Relaxed structures from a DFT study of these cases:
- an O vacancy with added N near the interface of amorphous Al2O3 on amorphous InGaZn4O7
- an O vacancy near the interface of amorphous Al2O3 on amorphous InGaZn4O7

They can include metastable forms and reference structures, such as a clean host or a free molecule. Learned potentials proposed many of the starting structures, and made any amorphous part.

A periodic cell (Al52Ga11In11NO154Zn44, charge -1), relaxed in r2SCAN:
273
Lattice="11 0 0 0 11 0 0 0 25.5228" pbc="T T T"
Zn 3.392 4.292 0.187
O 8.587 7.759 0.244
Zn 0.602 1.382 0.257
O 5.371 3.924 0.276
Zn 2.317 6.903 0.311
Al 10.66 4.603 0.366
Zn 5.098 8.64 0.358
Zn 10.555 7.885 0.458
Ga 6.631 0.499 0.552
O 6.97 9.714 0.587
O 3.216 8.826 0.783
In 7.632 5.796 0.878
Zn 8.62 2.783 0.956
O 6.01 7.161 1.41
O 2.939 5.604 1.518
O 3.826 1.9 1.671
O 10.396 1.638 1.796
O 6.707 1.372 2.128
O 0.811 7.637 2.128
In 7.727 8.489 2.147
O 10.8 4.545 2.203
In 5.625 3.178 2.343
O 7.639 3.991 2.27
Zn 4.456 6.513 2.397
Zn 1.298 5.755 2.622
Zn 2.325 8.906 2.594
O 8.645 6.655 2.728
Zn 10.601 10.994 2.756
Ga 2.982 0.974 3.037
O 9.498 9.414 2.986
O 1.599 10.692 3.015
Zn 0.284 2.814 3.145
O 4.831 4.89 3.383
Zn 10.429 7.71 3.559
O 3.759 7.918 3.614
In 8.924 4.806 3.731
O 6.904 9.585 3.685
Zn 6.264 0.59 3.829
O 2.107 2.444 3.833
O 4.328 10.981 3.804
O 5.339 2.49 4.465
O 1.922 5.49 4.488
Zn 5.199 8.979 4.452
Ga 8.624 10.047 4.631
In 3.383 3.852 4.712
O 10.258 0.201 4.801
O 10.199 3.373 4.769
Zn 5.714 5.773 4.878
O 0.903 8.411 4.871
O 9.933 6.326 5.113
Zn 2.585 7.32 5.084
Zn 1.041 10.374 5.071
O 7.622 0.466 5.351
O 7.532 5.028 5.354
O 6.338 7.412 5.597
Zn 4.279 0.602 5.67
In 0.367 4.845 5.79
O 8.906 8.679 5.841
Zn 9.42 1.616 5.906
Ga 8.115 6.889 5.943
O 4.617 4.685 6.138
O 2.415 0.249 6.157
In 6.407 3.255 6.206
O 5.002 9.796 6.212
In 10.756 7.991 6.623
O 1.833 3.582 6.671
O 3.265 7.725 6.841
Zn 6.607 10.814 6.904
Zn 1.498 1.653 7.001
O 5.384 1.471 7.072
O 8.181 2.482 7.147
Zn 5.341 8.176 7.251
Zn 2.836 9.622 7.371
O 0.577 6.189 7.46
O 10.697 1.489 7.604
O 0.816 9.443 7.586
O 8.722 6.906 7.767
Zn 4.672 5.143 8.01
O 6.232 4.045 8.248
Zn 2.339 6.823 8.244
O 6.735 9.627 8.422
Zn 9.695 2.881 8.536
Ga 1.98 3.833 8.53
Zn 4.223 1.18 8.588
O 5.594 6.779 8.552
Zn 0.061 10.85 8.64
Zn 6.979 2.34 8.784
O 2.555 2.114 8.896
Zn 7.296 5.637 8.85
Zn 10.24 5.741 8.947
O 3.846 10.296 8.926
O 3.104 5.126 9.15
In 8.325 8.526 9.159
O 8.791 4.484 9.342
O 0.391 4.008 9.41
O 9.514 10.149 9.689
O 5.685 1.39 9.944
O 2.412 7.695 9.905
O 8.554 2.05 10.067
Zn 5.688 10.238 10.075
O 10.444 7.143 10.271
O 1.163 10.976 10.271
O 7.525 7.09 10.44
Zn 5.516 7.291 10.407
In 2.841 9.61 10.684
Ga 8.561 0.382 10.817
In 2.147 1.7 10.983
Ga 8.42 3.686 11.096
Ga 1.086 7.26 11.067
Zn 3.465 5.115 11.219
O 4.769 8.856 11.262
O 7.183 10.353 11.336
Ga 5.41 2.48 11.388
O 6.601 3.908 11.351
Zn 0.404 4.403 11.361
Zn 10.779 9.983 11.401
O 3.708 3.19 11.519
Zn 8.984 6.952 11.736
O 3.484 0.314 11.82
O 9.603 4.936 11.836
O 4.937 6.141 11.949
O 1.19 8.817 12.042
O 1.697 5.761 12.053
O 9.776 0.431 12.182
O 0.728 2.672 12.158
O 9.399 8.656 12.645
Zn 6.471 5.31 12.769
O 8.454 2.644 12.876
Zn 4.734 7.845 12.983
Zn 7.734 9.575 13.01
O 5.639 1.622 13.126
Ga 10.185 1.99 13.126
Al 4.126 0.527 13.417
O 8.006 6.234 13.603
Zn 0.011 8.592 13.684
Zn 9.665 5.274 13.785
O 3.003 7.528 13.864
Al 1.994 6.066 14
Ga 7.117 2.42 14.109
Zn 1.583 2.684 14.129
Zn 4.319 3.257 14.052
O 6.345 8.315 14.1
O 2.74 4.428 14.204
O 0.202 6.674 14.198
O 3.202 1.657 14.299
O 6.193 4.072 14.326
O 4.232 9.976 14.332
O 0.213 1.237 14.4
O 10.529 3.721 14.379
O 7.218 10.627 14.597
O 1.244 9.616 14.831
Al 2.862 8.91 14.936
Al 7.582 7.311 14.966
Al 5.795 9.754 15.251
Al 0.372 10.992 15.544
O 7.803 1.878 15.756
O 9.064 7.815 15.835
O 1.8 5.997 15.939
Al 8.135 0.17 15.97
Al 5.901 4.77 16.049
O 4.356 5.704 15.985
Al 0.169 6.712 16.026
O 9.722 10.409 15.952
Al 10.768 3.764 16.098
Al 2.959 4.454 16.113
O 1.506 3.248 16.227
O 4.604 3.247 16.15
O 6.843 6.361 16.229
O 5.344 0.151 16.543
O 10.104 5.406 16.568
O 3.193 8.407 16.584
O 6.376 8.883 16.69
O 0.911 0.526 17.048
O 7.399 4.139 16.972
Al 9.74 8.956 16.975
Al 4.85 1.776 17.098
O 0.34 8.179 17.062
O 9.861 2.841 17.221
Al 3.545 6.496 17.405
Al 1.637 1.987 17.499
Al 7.969 2.52 17.521
Al 8.551 5.356 17.527
O 7.748 10.991 17.716
Al 6.456 7.445 17.796
Al 1.927 8.643 17.829
O 3.294 1.503 17.913
O 3.062 4.747 17.89
Al 6.088 10.232 17.975
O 6.179 2.313 18.201
O 5.062 6.529 18.423
O 7.809 6.58 18.574
O 2.444 7.193 18.621
O 9.483 9.399 18.679
O 2.199 10.029 18.84
O 1.115 2.941 18.882
O 8.797 1.883 19.081
Al 10.221 3.047 19.082
O 9.196 4.547 19.061
O 6.016 8.799 19.069
Al 8.943 0.12 19.247
Al 3.321 0.329 19.25
O 5.08 0.095 19.315
Al 2.53 4.185 19.443
Al 5.745 3.066 19.728
O 3.945 3.105 20.018
O 6.497 4.655 20.062
O 1.18 5.276 20.08
Al 5.245 5.909 20.07
Al 9.999 8.461 20.079
Al 8.23 5.549 20.168
O 0.733 8.391 20.159
O 10.65 0.239 20.279
Al 2.07 6.949 20.337
Al 1.164 10.139 20.434
O 9.35 6.938 20.485
O 7.744 10.789 20.549
O 3.618 5.584 20.609
Al 5.075 8.622 20.56
O 2.429 0.427 20.788
Al 6.089 0.332 20.87
O 10.564 3.011 20.899
O 3.351 8.322 20.958
O 5.839 2.039 21.141
O 5.925 7.14 21.173
Al 0.646 4.288 21.415
O 9.509 9.149 21.65
Al 10.701 1.442 21.687
O 5.3 9.955 21.655
Al 4.094 2.654 21.81
O 2.324 3.672 21.992
O 8.521 5.399 22.053
O 1.922 6.642 22.137
Al 9.105 7.171 22.223
Al 8.408 10.468 22.22
O 0.948 10.063 22.367
O 9.18 1.132 22.517
Al 3.335 5.341 22.496
Al 2.316 0.34 22.598
Al 3.03 8.062 22.745
O 3.938 1.135 22.756
O 4.669 4.083 22.753
O 1.019 1.639 22.934
O 6.82 0.264 22.977
O 0.196 4.685 23.041
Al 6.029 7.163 23.057
O 7.72 7.766 23.096
O 4.282 6.826 23.153
O 10.515 7.441 23.248
Al 10.623 9.265 23.369
Al 5.062 10.562 23.375
O 7.207 3.239 23.456
O 3.279 9.826 23.481
Al 7.829 1.617 23.551
Al 8.202 4.721 23.624
Al 0.891 6.295 23.648
Al 1.567 3.381 23.754
O 8.959 9.903 23.883
O 6.624 5.667 24.039
Al 5.765 4.098 24.097
O 2.423 5.138 24.121
O 5.817 8.817 24.074
O 1.991 7.849 24.22
Al 7.721 8.843 24.578
O 3.017 2.729 24.672
Al 2.125 9.543 24.997
O 5.042 0.41 25.077
O 0.305 9.487 25.071
O 8.01 1.406 25.272
O 0.539 3.22 25.257
N 8.922 4.509 25.318
O 0.374 6.144 25.43
O 2.162 0.301 25.455
Al 3.593 1.349 25.518

A periodic cell (Al52Ga11In11NO154Zn44, net moment 1 μB), relaxed in r2SCAN:
273
Lattice="11 0 0 0 11 0 0 0 25.5228" pbc="T T T"
Al 3.573 1.339 0.021
Zn 0.551 1.315 0.237
Zn 3.399 4.293 0.204
Zn 2.348 6.858 0.247
O 8.577 7.737 0.249
O 5.398 3.965 0.303
Zn 5.077 8.626 0.327
Al 10.658 4.561 0.385
Ga 6.624 0.47 0.509
Zn 10.546 7.883 0.479
O 6.967 9.694 0.579
O 3.202 8.788 0.775
In 7.524 5.769 0.909
O 5.957 7.157 1.385
Zn 8.6 2.222 1.515
O 2.918 5.6 1.52
O 3.902 1.861 1.692
O 10.417 1.531 1.888
O 6.818 1.318 2.13
O 0.779 7.62 2.143
In 7.726 8.468 2.143
O 7.736 3.879 2.193
O 10.794 4.491 2.195
In 5.65 3.146 2.346
Zn 4.431 6.505 2.409
Zn 1.278 5.751 2.616
Zn 2.334 8.864 2.6
O 8.498 6.573 2.709
Zn 10.728 10.872 2.849
O 9.509 9.363 2.993
O 1.666 10.648 3.036
Ga 3.021 0.935 3.057
Zn 0.325 2.784 3.188
O 4.861 4.872 3.36
Zn 10.467 7.717 3.628
O 3.766 7.9 3.63
In 8.936 4.781 3.72
O 6.919 9.568 3.683
O 2.151 2.428 3.815
O 4.382 10.968 3.818
Zn 6.293 0.576 3.863
O 5.431 2.478 4.432
O 1.928 5.469 4.47
Zn 5.215 8.957 4.462
Ga 8.631 10.016 4.633
In 3.394 3.85 4.707
O 10.277 0.152 4.833
O 10.211 3.345 4.764
Zn 5.732 5.753 4.866
O 0.909 8.368 4.913
O 9.942 6.29 5.064
Zn 2.591 7.3 5.1
O 7.548 5.002 5.342
Zn 1.003 10.309 5.3
O 7.652 0.441 5.364
O 6.348 7.388 5.596
Zn 4.31 0.576 5.685
In 0.378 4.83 5.787
O 8.926 8.632 5.807
Zn 9.445 1.584 5.93
Ga 8.122 6.864 5.936
O 4.639 4.66 6.123
O 2.463 0.268 6.178
In 6.441 3.238 6.208
O 5.03 9.776 6.223
O 1.858 3.591 6.667
In 10.738 7.953 6.676
O 3.283 7.725 6.844
Zn 6.633 10.802 6.923
Zn 1.543 1.663 7.031
O 5.409 1.462 7.063
O 8.204 2.462 7.153
Zn 5.382 8.162 7.263
O 0.801 9.535 7.446
Zn 2.891 9.617 7.382
O 0.593 6.167 7.458
O 10.729 1.504 7.598
O 8.77 6.912 7.752
Zn 4.688 5.12 8.002
O 6.249 4.032 8.238
Zn 2.373 6.801 8.236
O 6.757 9.593 8.42
Zn 9.716 2.879 8.542
Ga 1.992 3.844 8.533
Zn 4.248 1.193 8.591
O 5.608 6.757 8.552
Zn 0.076 10.862 8.639
Zn 7.006 2.339 8.794
O 2.579 2.127 8.897
Zn 7.301 5.623 8.872
O 3.868 10.308 8.933
Zn 10.249 5.729 8.961
O 3.124 5.133 9.149
In 8.353 8.516 9.194
O 8.799 4.477 9.339
O 0.405 4.012 9.412
O 9.538 10.155 9.677
O 5.706 1.388 9.944
O 2.359 7.744 9.854
O 8.575 2.049 10.069
Zn 5.698 10.228 10.07
O 10.426 7.169 10.247
O 1.178 10.982 10.259
O 7.529 7.069 10.439
Zn 5.523 7.282 10.406
In 2.852 9.617 10.692
Ga 8.574 0.378 10.811
In 2.157 1.706 10.983
Ga 1.072 7.279 11.049
Ga 8.431 3.685 11.103
Zn 3.469 5.115 11.231
O 6.609 3.916 11.334
O 4.77 8.847 11.252
O 7.21 10.32 11.307
Ga 5.422 2.483 11.384
Zn 0.416 4.407 11.37
Zn 10.797 10.005 11.409
O 3.718 3.193 11.518
Zn 8.983 6.951 11.747
O 3.493 0.32 11.815
O 9.613 4.946 11.829
O 4.939 6.144 11.948
O 1.699 5.784 12.033
O 1.195 8.824 12.039
O 9.776 0.434 12.186
O 0.732 2.673 12.15
O 9.403 8.659 12.639
Zn 6.476 5.313 12.759
O 8.452 2.649 12.867
Zn 4.737 7.847 12.984
Zn 7.745 9.586 13.011
O 5.648 1.622 13.115
Ga 10.186 1.999 13.127
Al 4.131 0.538 13.414
O 8.008 6.238 13.596
Zn 0.012 8.597 13.681
Zn 9.67 5.282 13.783
O 3.005 7.541 13.86
Zn 4.314 3.275 14.034
Al 1.994 6.083 13.996
Ga 7.114 2.428 14.102
Zn 1.584 2.691 14.126
O 6.346 8.322 14.095
O 2.732 4.445 14.193
O 0.205 6.678 14.193
O 3.208 1.673 14.287
O 6.185 4.079 14.312
O 4.23 9.985 14.326
O 0.222 1.24 14.39
O 10.521 3.716 14.363
O 7.217 10.637 14.589
O 1.239 9.619 14.829
Al 2.86 8.921 14.934
Al 7.584 7.32 14.955
Al 5.792 9.765 15.239
Al 0.369 10.998 15.537
O 7.793 1.891 15.749
O 9.062 7.829 15.827
O 1.805 6.018 15.942
O 9.715 10.424 15.943
Al 8.13 0.186 15.964
Al 5.891 4.777 16.036
O 4.356 5.723 15.977
Al 0.167 6.721 16.023
O 4.593 3.264 16.139
Al 10.753 3.767 16.083
Al 2.959 4.467 16.103
O 1.497 3.264 16.216
O 6.862 6.364 16.226
O 5.335 0.17 16.531
O 10.086 5.412 16.533
O 3.186 8.418 16.585
O 6.363 8.898 16.683
O 0.91 0.529 17.042
O 7.38 4.142 16.957
Al 9.736 8.972 16.963
Al 4.839 1.795 17.088
O 0.331 8.187 17.064
O 9.855 2.838 17.207
Al 3.527 6.518 17.389
Al 1.622 1.999 17.482
Al 7.956 2.532 17.518
Al 8.515 5.388 17.475
O 7.734 0.017 17.712
Al 6.436 7.469 17.79
Al 1.918 8.658 17.83
O 3.282 1.527 17.904
O 3.061 4.762 17.88
Al 6.074 10.252 17.958
O 6.16 2.33 18.205
O 5.041 6.56 18.416
O 7.791 6.603 18.555
O 2.433 7.206 18.622
O 9.476 9.435 18.663
O 2.193 10.046 18.84
O 1.102 2.953 18.868
O 9.182 4.57 19.016
O 8.786 1.905 19.081
Al 10.207 3.071 19.065
O 6.004 8.828 19.066
Al 8.929 0.145 19.24
Al 3.304 0.355 19.239
O 5.062 0.116 19.301
Al 2.507 4.185 19.414
Al 5.718 3.096 19.724
O 3.915 3.119 20.024
O 6.472 4.685 20.047
O 1.178 5.277 20.078
Al 8.227 5.591 20.105
Al 5.225 5.941 20.064
Al 10.002 8.502 20.054
O 0.73 8.411 20.16
O 10.643 0.244 20.288
Al 2.063 6.954 20.336
O 9.363 6.971 20.434
Al 1.166 10.151 20.432
O 3.611 5.604 20.629
Al 5.053 8.663 20.554
O 7.736 10.831 20.558
O 2.428 0.441 20.793
Al 6.074 0.367 20.829
O 10.557 3.022 20.889
O 3.332 8.351 20.968
O 5.815 2.064 21.145
O 5.893 7.18 21.172
Al 0.641 4.295 21.412
O 9.473 9.156 21.639
Al 10.695 1.455 21.68
O 5.303 10.002 21.652
Al 4.065 2.662 21.811
O 2.309 3.676 22.021
O 8.49 5.45 21.958
O 1.896 6.644 22.14
Al 9.089 7.238 22.164
Al 8.392 10.499 22.228
O 0.941 10.059 22.373
O 9.189 1.148 22.54
Al 3.316 5.348 22.506
Al 2.307 0.339 22.6
Al 2.993 8.077 22.743
O 3.916 1.155 22.788
O 4.645 4.069 22.785
O 1.01 1.634 22.94
O 6.829 0.303 23.038
O 0.177 4.68 23.041
Al 5.99 7.199 23.037
O 7.707 7.747 23.101
O 4.246 6.846 23.168
O 10.484 7.448 23.236
Al 10.614 9.27 23.376
Al 5.058 10.591 23.368
O 7.256 3.281 23.535
Al 8.119 4.838 23.505
O 3.265 9.835 23.496
Al 7.87 1.641 23.605
Al 0.846 6.297 23.636
Al 1.525 3.366 23.761
O 8.948 9.901 23.883
O 6.558 5.686 23.993
Al 5.753 4.101 24.108
O 2.398 5.144 24.147
O 5.809 8.836 24.056
O 1.942 7.858 24.216
Al 7.72 8.825 24.573
O 2.949 2.73 24.746
Al 2.11 9.536 25.012
O 5.028 0.418 25.085
O 0.284 9.503 25.088
O 0.413 3.146 25.228
N 8.957 4.815 25.176
O 8.041 1.434 25.33
O 0.329 6.117 25.43
O 2.153 0.285 25.509

A periodic cell (Al52Ga11In11NO154Zn44, charge -1), relaxed in r2SCAN:
273
Lattice="11 0 0 0 11 0 0 0 25.5228" pbc="T T T"
Al 3.638 1.353 0.029
Zn 3.571 4.375 0.051
O 5.522 3.879 0.158
O 8.576 7.753 0.182
Zn 0.609 1.368 0.269
Al 10.734 4.581 0.403
Zn 2.258 6.97 0.38
Zn 5.113 8.641 0.398
Zn 10.533 7.895 0.453
Ga 6.654 0.506 0.552
In 7.59 5.795 0.617
O 7.002 9.723 0.588
O 3.225 8.851 0.781
Zn 8.61 2.825 0.893
O 3.015 5.604 1.437
O 6.05 7.178 1.433
O 3.881 1.913 1.69
O 10.425 1.642 1.789
O 6.761 1.388 2.122
O 0.906 7.62 2.093
In 7.764 8.447 2.13
O 7.659 4.069 2.185
O 10.907 4.52 2.208
In 5.681 3.203 2.297
Zn 4.489 6.516 2.384
Zn 1.402 5.727 2.62
Zn 2.373 8.925 2.615
O 8.812 6.69 2.684
Zn 10.628 10.994 2.739
Ga 3.025 0.98 3.047
O 9.539 9.416 2.951
O 1.635 10.704 3.013
Zn 0.309 2.787 3.165
O 4.845 4.884 3.357
Zn 10.473 7.695 3.506
O 3.799 7.916 3.614
In 8.951 4.834 3.665
O 6.947 9.581 3.656
Zn 6.293 0.612 3.826
O 4.364 10.983 3.813
O 2.137 2.431 3.852
O 5.404 2.507 4.434
Zn 5.266 8.957 4.444
O 1.968 5.479 4.49
Ga 8.652 10.035 4.603
O 10.2 3.375 4.743
In 3.431 3.834 4.699
O 10.283 0.197 4.785
Zn 5.742 5.759 4.849
O 0.932 8.402 4.838
O 9.966 6.314 5.13
Zn 2.619 7.315 5.08
Zn 1.058 10.368 5.054
O 7.655 0.455 5.341
O 7.562 5.025 5.306
O 6.36 7.396 5.582
Zn 4.293 0.549 5.688
In 0.388 4.828 5.776
O 8.925 8.67 5.824
Zn 9.433 1.608 5.892
Ga 8.141 6.875 5.925
O 4.648 4.683 6.124
O 2.424 0.22 6.169
In 6.44 3.25 6.187
O 5.059 9.775 6.201
In 10.777 7.966 6.585
O 1.844 3.569 6.672
O 3.273 7.726 6.844
Zn 6.646 10.808 6.897
Zn 1.514 1.642 7
O 5.399 1.463 7.057
O 8.199 2.472 7.143
Zn 5.349 8.163 7.242
Zn 2.811 9.603 7.397
O 0.598 6.172 7.458
O 10.711 1.478 7.6
O 0.804 9.416 7.59
O 8.725 6.891 7.758
Zn 4.69 5.133 7.999
O 6.256 4.043 8.231
Zn 2.349 6.811 8.245
O 6.761 9.64 8.432
Zn 9.708 2.871 8.535
Ga 1.991 3.826 8.529
O 5.604 6.776 8.547
Zn 4.237 1.172 8.576
Zn 0.059 10.837 8.635
Zn 6.99 2.336 8.776
Zn 7.314 5.634 8.839
O 2.571 2.107 8.9
Zn 10.259 5.734 8.939
O 3.854 10.288 8.92
O 3.124 5.116 9.144
In 8.345 8.515 9.141
O 8.807 4.478 9.342
O 0.408 3.998 9.419
O 9.52 10.14 9.699
O 5.69 1.393 9.937
O 2.422 7.688 9.907
O 8.562 2.044 10.066
Zn 5.703 10.235 10.076
O 10.454 7.133 10.27
O 1.171 10.969 10.265
O 7.537 7.09 10.432
Zn 5.528 7.288 10.403
In 2.851 9.607 10.683
Ga 8.566 0.377 10.821
In 2.148 1.698 10.982
Ga 8.427 3.683 11.093
Ga 1.094 7.254 11.069
Zn 3.471 5.116 11.213
O 4.777 8.853 11.259
Ga 5.413 2.477 11.385
O 6.607 3.905 11.35
Zn 0.409 4.4 11.369
Zn 10.788 9.978 11.4
O 7.179 10.373 11.357
O 3.712 3.191 11.533
Zn 8.99 6.949 11.732
O 3.487 0.312 11.817
O 9.606 4.934 11.842
O 4.942 6.141 11.947
O 1.195 8.811 12.046
O 1.704 5.757 12.062
O 9.785 0.424 12.184
O 0.728 2.666 12.167
O 9.4 8.648 12.652
Zn 6.474 5.305 12.769
O 8.455 2.639 12.877
Zn 4.735 7.844 12.981
Zn 7.737 9.574 13.017
O 5.635 1.625 13.127
Ga 10.183 1.983 13.128
Al 4.123 0.527 13.416
O 8.002 6.23 13.61
Zn 0.015 8.582 13.688
Zn 9.663 5.275 13.791
O 3.009 7.523 13.874
Zn 4.307 3.259 14.038
Al 2 6.061 14.017
Ga 7.113 2.42 14.107
Zn 1.573 2.68 14.142
O 6.343 8.319 14.102
O 2.722 4.418 14.226
O 0.214 6.667 14.222
O 3.193 1.653 14.296
O 6.184 4.07 14.329
O 4.23 9.977 14.333
O 0.198 1.244 14.419
O 10.524 3.726 14.396
O 7.209 10.635 14.6
O 1.242 9.62 14.831
Al 2.86 8.911 14.938
Al 7.571 7.307 14.971
Al 5.791 9.754 15.255
Al 0.367 10.99 15.553
O 7.801 1.885 15.757
O 9.05 7.808 15.841
Al 8.13 0.176 15.97
O 4.338 5.682 16.003
O 1.812 5.996 15.977
Al 0.178 6.705 16.048
O 9.713 10.407 15.95
O 4.587 3.236 16.144
Al 10.757 3.764 16.115
Al 2.958 4.423 16.138
Al 5.892 4.77 16.05
O 6.804 6.37 16.224
O 1.49 3.24 16.255
O 5.324 0.149 16.553
O 10.107 5.408 16.598
O 3.187 8.407 16.585
O 6.382 8.895 16.697
O 7.397 4.15 16.978
Al 9.728 8.953 16.97
O 0.9 0.521 17.062
Al 4.831 1.774 17.095
O 0.333 8.186 17.062
O 9.846 2.854 17.247
Al 3.507 6.476 17.405
Al 1.615 1.984 17.531
Al 7.956 2.521 17.523
Al 8.551 5.355 17.554
O 7.738 0.014 17.718
Al 6.42 7.445 17.792
Al 1.924 8.645 17.828
O 3.284 1.518 17.935
O 3.056 4.713 17.925
Al 6.081 10.241 17.982
O 6.161 2.323 18.19
O 5.024 6.534 18.427
O 7.78 6.588 18.571
O 2.413 7.183 18.618
O 9.47 9.413 18.669
O 2.218 10.026 18.837
O 1.089 2.925 18.924
O 8.774 1.894 19.101
Al 10.195 3.059 19.111
O 9.17 4.563 19.103
O 5.968 8.804 19.066
Al 8.937 0.13 19.242
O 5.091 0.121 19.334
Al 3.331 0.333 19.257
Al 2.505 4.175 19.49
Al 5.744 3.074 19.713
O 3.945 3.092 20.09
O 6.459 4.67 20.052
O 1.123 5.282 20.07
Al 5.193 5.908 20.073
O 0.718 8.398 20.135
Al 9.989 8.484 20.07
Al 8.182 5.595 20.179
O 10.669 0.247 20.257
Al 2.014 6.949 20.33
Al 1.173 10.133 20.422
O 9.319 6.976 20.482
O 7.75 10.772 20.546
O 3.563 5.57 20.618
Al 5.029 8.619 20.559
O 2.435 0.415 20.787
Al 6.104 0.319 20.895
O 10.528 3.02 20.945
O 3.295 8.324 20.96
O 5.909 2.052 21.137
O 5.862 7.138 21.172
Al 0.565 4.352 21.437
O 9.533 9.175 21.649
Al 10.737 1.421 21.675
O 5.282 9.945 21.661
Al 4.258 2.624 21.84
O 2.196 3.755 22.03
O 8.41 5.502 22.06
O 1.825 6.635 22.136
Al 9.035 7.25 22.217
Al 8.407 10.455 22.22
O 0.949 10.06 22.359
O 9.215 1.112 22.506
Al 3.293 5.334 22.5
Al 2.347 0.317 22.584
O 3.974 1.123 22.741
Al 2.964 8.068 22.741
O 4.716 4.09 22.777
O 6.819 0.289 22.943
O 1.065 1.618 22.931
O 10.811 4.786 22.991
O 7.637 7.926 23.005
O 4.208 6.838 23.129
Al 5.97 7.217 23.074
O 7.489 3.345 23.33
O 10.445 7.477 23.286
Al 8.953 4.516 23.411
Al 10.617 9.296 23.384
Al 5.063 10.542 23.392
Al 7.85 1.641 23.503
O 3.255 9.837 23.481
Al 0.83 6.337 23.672
Al 1.68 3.269 23.775
O 8.961 9.936 23.895
Al 6.025 4.212 23.985
O 2.308 5.094 24.081
O 5.76 8.857 24.099
O 6.5 5.88 24.177
O 1.952 7.857 24.23
Al 7.702 8.88 24.564
O 3.108 2.73 24.68
Al 2.127 9.566 25.01
O 5.059 0.4 25.084
O 0.305 9.521 25.089
O 7.978 1.445 25.227
O 0.552 3.197 25.181
N 9.029 4.486 25.278
O 0.362 6.152 25.439
O 2.191 0.325 25.473
